Relaxed structures: Im-3 IrP3(100) on Pm-3m CsPbCl3(100)

1 cell of IrP3(100) on 2 of CsPbCl3(100), with [010] along [011]; the film is strained by −0.8% and −0.8% in the plane and +0.5% along its normal. The learned potential PET-MAD placed the film on the substrate, for up to three pairs of terminations. DFT then relaxed up to 6 Å on each side of the interface, with the rest of the substrate held and the rest of the film rigid, and the same atoms of each slab alone.

The interface (24 Cl, 8 Cs, 24 Ir, 72 P and 8 Pb atoms), relaxed in r2SCAN+rVV10:
136
Lattice="5.6251 5.6251 0 -5.6251 5.6251 0 0 0 60.48" pbc="T T F"
Cl 2.775 2.801 7.67
Cl 2.775 8.427 7.67
Cs -0.008 5.624 8.214
Cs 5.617 5.624 8.214
Pb 2.801 2.815 10.44
Pb 2.801 8.44 10.44
Cl -0.008 2.798 10.579
Cl -2.832 5.627 10.574
Cl 2.793 5.627 10.574
Cl -0.008 8.424 10.579
Cs 0 0 13.366
Cl -2.813 2.813 13.366
Cl 2.813 2.813 13.366
Cs 0 5.625 13.366
Pb -2.813 2.813 16.178
Cl 0 2.813 16.178
Pb 2.813 2.813 16.178
Cl -2.813 5.625 16.178
Cl 2.813 5.625 16.178
Cl 0 8.438 16.178
Cs 0 0 18.991
Cl -2.813 2.813 18.991
Cl 2.813 2.813 18.991
Cs 0 5.625 18.991
Pb -2.813 2.813 21.803
Cl 0 2.813 21.803
Pb 2.813 2.813 21.803
Cl -2.813 5.625 21.803
Cl 2.813 5.625 21.803
Cl 0 8.438 21.803
Cs 0.093 5.708 24.622
Cl -2.649 8.545 24.609
Cs -0.019 11.188 24.639
Cl 2.675 8.302 24.678
Cl 0.014 2.842 26.794
Cl -2.744 5.61 26.815
Cl 2.851 5.611 27.167
Cl 0.012 8.454 27.198
Pb -2.782 8.444 27.293
Pb -2.725 2.869 27.39
P -5.248 5.941 29.835
P -3.715 7.474 29.938
P 1.929 5.977 30.461
P 0.414 7.492 30.46
P -2.354 3.21 30.687
P -0.922 4.642 30.699
Ir 1.208 3.873 31.293
Ir 4.033 6.696 31.289
Ir -1.69 6.773 31.293
Ir 1.132 9.596 31.29
P 0.367 1.905 32.209
P -3.657 5.93 32.209
P -2.409 8.78 32.181
P -0.869 10.32 32.172
P 1.137 5.121 33.268
P -0.442 6.701 33.267
P 2.793 6.774 33.265
P 1.212 8.356 33.265
P 0.354 1.933 34.436
P -3.631 5.917 34.437
P -2.421 8.768 34.491
P -0.855 10.334 34.487
Ir 1.173 3.925 35.312
Ir -1.637 6.737 35.312
Ir 3.988 6.739 35.311
Ir 1.174 9.549 35.311
P -2.423 3.142 36.163
P -0.855 4.708 36.161
P 1.994 5.915 36.213
P 0.355 7.56 36.211
P -0.438 1.084 37.326
P 1.225 2.721 37.327
P -4.5 5.131 37.327
P -2.839 6.769 37.325
P 1.992 5.915 38.44
P 0.354 7.564 38.439
P -2.422 3.142 38.492
P -0.854 4.708 38.493
Ir 1.174 3.924 39.341
Ir -1.637 6.739 39.341
Ir 3.988 6.737 39.341
Ir 1.173 9.55 39.342
P 0.355 1.935 40.241
P -3.631 5.915 40.243
P -2.423 8.767 40.193
P -0.855 10.334 40.191
P 1.126 5.131 41.357
P -0.438 6.709 41.356
P 2.786 6.769 41.355
P 1.225 8.346 41.357
P 0.354 1.939 42.469
P -3.633 5.915 42.47
P -2.422 8.767 42.522
P -0.854 10.334 42.523
Ir 1.173 3.925 43.372
Ir -1.637 6.737 43.371
Ir 3.988 6.739 43.371
Ir 1.174 9.549 43.371
P -2.423 3.142 44.223
P -0.855 4.708 44.221
P 1.994 5.915 44.273
P 0.355 7.56 44.271
P -0.438 1.084 45.386
P 1.225 2.721 45.387
P -4.5 5.131 45.386
P -2.839 6.769 45.385
P 1.992 5.915 46.5
P 0.354 7.564 46.499
P -2.422 3.142 46.552
P -0.854 4.708 46.553
Ir 1.174 3.924 47.401
Ir -1.637 6.739 47.401
Ir 3.988 6.737 47.401
Ir 1.173 9.55 47.401
P -2.42 8.769 48.218
P -0.856 10.335 48.217
P 0.354 1.934 48.284
P -3.629 5.918 48.282
P 1.127 5.119 49.432
P -0.447 6.695 49.434
P 2.79 6.781 49.433
P 1.218 8.357 49.434
P 0.379 1.907 50.506
P -3.657 5.944 50.502
P -2.407 8.783 50.533
P -0.871 10.316 50.531
Ir 1.204 3.884 51.386
Ir 4.027 6.706 51.385
Ir -1.682 6.769 51.386
Ir 1.142 9.592 51.385
P -2.36 3.208 51.936
P -0.921 4.646 51.928
P 1.928 5.982 52.167
P 0.415 7.495 52.173
P -5.255 5.936 52.822
P -3.654 7.537 52.823

The strained slab of Im-3 IrP3(100) alone (24 Ir and 72 P atoms), relaxed in r2SCAN+rVV10:
96
Lattice="5.6251 5.6251 0 -5.6251 5.6251 0 0 0 36" pbc="T T F"
P -5.206 5.975 6.521
P -3.686 7.496 6.521
P 1.935 5.98 7.113
P 0.424 7.491 7.112
P -2.344 3.211 7.351
P -0.921 4.635 7.351
Ir 1.218 3.874 7.935
Ir 4.041 6.696 7.935
Ir -1.682 6.774 7.935
Ir 1.141 9.596 7.934
P -2.402 8.779 8.816
P -0.863 10.317 8.816
P 0.382 1.908 8.85
P -3.648 5.937 8.851
P 1.143 5.117 9.91
P -0.439 6.7 9.91
P 2.798 6.771 9.91
P 1.216 8.355 9.91
P 0.36 1.93 11.078
P -3.627 5.916 11.078
P -2.417 8.766 11.13
P -0.851 10.332 11.129
Ir 1.178 3.923 11.955
Ir -1.633 6.736 11.955
Ir 3.993 6.737 11.954
Ir 1.178 9.548 11.955
P -2.419 3.14 12.807
P -0.851 4.707 12.805
P 1.998 5.913 12.857
P 0.36 7.559 12.855
P -0.433 1.082 13.97
P 1.229 2.72 13.971
P -4.495 5.13 13.97
P -2.834 6.768 13.969
P -2.417 3.141 15.136
P -0.849 4.707 15.136
P 1.996 5.913 15.084
P 0.358 7.562 15.082
Ir 1.178 3.922 15.984
Ir -1.633 6.737 15.984
Ir 3.992 6.736 15.985
Ir 1.178 9.548 15.985
P -2.419 8.766 16.837
P -0.851 10.332 16.835
P 0.36 1.934 16.885
P -3.627 5.913 16.887
P 1.13 5.13 18
P -0.433 6.707 18
P 2.791 6.768 17.999
P 1.229 8.345 18.001
P 0.358 1.937 19.112
P -3.629 5.913 19.113
P -2.417 8.766 19.166
P -0.849 10.332 19.166
Ir 1.178 3.923 20.015
Ir -1.633 6.736 20.015
Ir 3.993 6.737 20.014
Ir 1.178 9.548 20.014
P -2.419 3.14 20.866
P -0.851 4.707 20.865
P 1.998 5.913 20.916
P 0.36 7.559 20.915
P -0.433 1.082 22.03
P 1.229 2.72 22.031
P -4.495 5.13 22.03
P -2.834 6.768 22.029
P 1.996 5.913 23.143
P 0.358 7.562 23.142
P -2.417 3.141 23.195
P -0.849 4.707 23.196
Ir 1.178 3.922 24.044
Ir -1.633 6.737 24.044
Ir 3.992 6.736 24.045
Ir 1.178 9.548 24.045
P 0.358 1.933 24.927
P -3.625 5.916 24.926
P -2.416 8.768 24.861
P -0.851 10.334 24.861
P 1.132 5.118 26.076
P -0.442 6.694 26.077
P 2.795 6.779 26.077
P 1.223 8.356 26.078
P 0.383 1.906 27.149
P -3.653 5.942 27.145
P -2.403 8.781 27.177
P -0.867 10.315 27.175
Ir 1.209 3.882 28.03
Ir 4.032 6.704 28.029
Ir -1.678 6.767 28.03
Ir 1.146 9.591 28.028
P -2.355 3.206 28.58
P -0.917 4.644 28.572
P 1.933 5.981 28.811
P 0.42 7.494 28.817
P -5.25 5.935 29.465
P -3.649 7.535 29.466

The interface (24 Cl, 8 Cs, 24 Ir, 72 P and 8 Pb atoms), relaxed in r2SCAN+rVV10:
136
Lattice="5.6251 5.6251 0 -5.6251 5.6251 0 0 0 60.48" pbc="T T F"
Pb 2.801 2.806 7.68
Pb 2.801 8.431 7.68
Cl -0.003 2.8 8.074
Cl -2.82 5.62 8.074
Cl 2.805 5.62 8.074
Cl -0.003 8.426 8.074
Cs -0.002 5.618 10.402
Cl -2.815 8.428 10.355
Cl 2.81 8.428 10.355
Cs -0.002 11.243 10.402
Pb -2.813 2.813 13.226
Cl 0 2.813 13.226
Pb 2.813 2.813 13.226
Cl -2.813 5.625 13.226
Cl 2.813 5.625 13.226
Cl 0 8.438 13.226
Cs 0 0 16.039
Cl -2.813 2.813 16.039
Cl 2.813 2.813 16.039
Cs 0 5.625 16.039
Pb -2.813 2.813 18.851
Cl 0 2.813 18.851
Pb 2.813 2.813 18.851
Cl -2.813 5.625 18.851
Cl 2.813 5.625 18.851
Cl 0 8.438 18.851
Cs 0 0 21.664
Cl -2.813 2.813 21.664
Cl 2.813 2.813 21.664
Cs 0 5.625 21.664
Cl -2.413 5.627 24.283
Cl -0.05 8.864 24.382
Cl -0.066 2.298 24.528
Pb 2.748 2.807 24.545
Pb 2.765 8.468 24.56
Cl 2.29 5.641 24.656
Cs 5.402 5.503 26.993
Cs -0.278 5.766 27.001
Cl -2.624 8.265 27.301
Cl -2.867 3.161 27.401
P 2.661 5.338 29.822
P 1.146 3.785 29.865
P -2.949 3.776 30.418
P -4.471 5.314 30.426
P -1.626 6.662 30.679
P -0.199 8.086 30.678
Ir -0.864 4.517 31.249
Ir 1.938 7.324 31.261
Ir -3.765 7.419 31.27
Ir -0.957 10.224 31.267
P -0.145 2.515 32.147
P 3.94 6.6 32.145
P 2.7 3.766 32.177
P 1.102 5.358 32.173
P -2.111 4.598 33.235
P -3.69 6.183 33.238
P 1.859 8.571 33.237
P 0.279 10.154 33.236
P 2.718 3.744 34.405
P 1.078 5.383 34.403
P -0.133 2.534 34.459
P 3.927 6.593 34.459
Ir -0.914 4.564 35.28
Ir -3.728 7.375 35.28
Ir 1.897 7.375 35.281
Ir -0.914 10.188 35.281
P -1.7 6.593 36.132
P -0.132 8.159 36.131
P -2.908 3.74 36.182
P -4.547 5.386 36.181
P 1.849 2.957 37.296
P 0.286 4.534 37.296
P 3.51 4.595 37.295
P 1.948 6.172 37.297
P -2.91 3.74 38.409
P -4.548 5.39 38.408
P -1.698 6.593 38.461
P -0.13 8.159 38.462
Ir -0.914 4.563 39.311
Ir -3.729 7.375 39.311
Ir 1.897 7.375 39.31
Ir -0.914 10.19 39.31
P -0.132 2.534 40.161
P 2.717 3.74 40.212
P 1.079 5.386 40.211
P 3.925 6.593 40.162
P -2.115 4.595 41.325
P -3.677 6.172 41.327
P 1.849 8.582 41.326
P 0.286 10.159 41.326
P 2.715 3.74 42.439
P 1.077 5.39 42.438
P -0.13 2.534 42.492
P 3.927 6.593 42.491
Ir -0.914 4.564 43.34
Ir -3.728 7.375 43.34
Ir 1.897 7.375 43.341
Ir -0.914 10.188 43.341
P -2.908 3.74 44.242
P -4.547 5.386 44.24
P -1.7 6.593 44.192
P -0.132 8.159 44.191
P 1.849 2.957 45.356
P 0.286 4.534 45.356
P 3.51 4.595 45.355
P 1.948 6.172 45.356
P -2.91 3.74 46.469
P -4.548 5.39 46.468
P -1.698 6.593 46.521
P -0.13 8.159 46.522
Ir -0.914 4.563 47.371
Ir -3.729 7.375 47.371
Ir 1.897 7.375 47.37
Ir -0.914 10.19 47.37
P -0.132 2.535 48.187
P 3.928 6.595 48.187
P 2.72 3.743 48.252
P 1.077 5.385 48.253
P -2.112 4.606 49.402
P -3.683 6.183 49.404
P 1.851 8.57 49.402
P 0.277 10.146 49.403
P -0.148 2.517 50.501
P 2.691 3.77 50.471
P 1.102 5.358 50.475
P 3.941 6.608 50.503
Ir -0.874 4.531 51.354
Ir 1.928 7.335 51.356
Ir -3.76 7.418 51.354
Ir -0.959 10.22 51.356
P -1.636 6.658 51.906
P -0.198 8.096 51.898
P -2.973 3.808 52.137
P -4.487 5.321 52.143
P 1.094 3.762 52.791
P 2.695 5.362 52.792
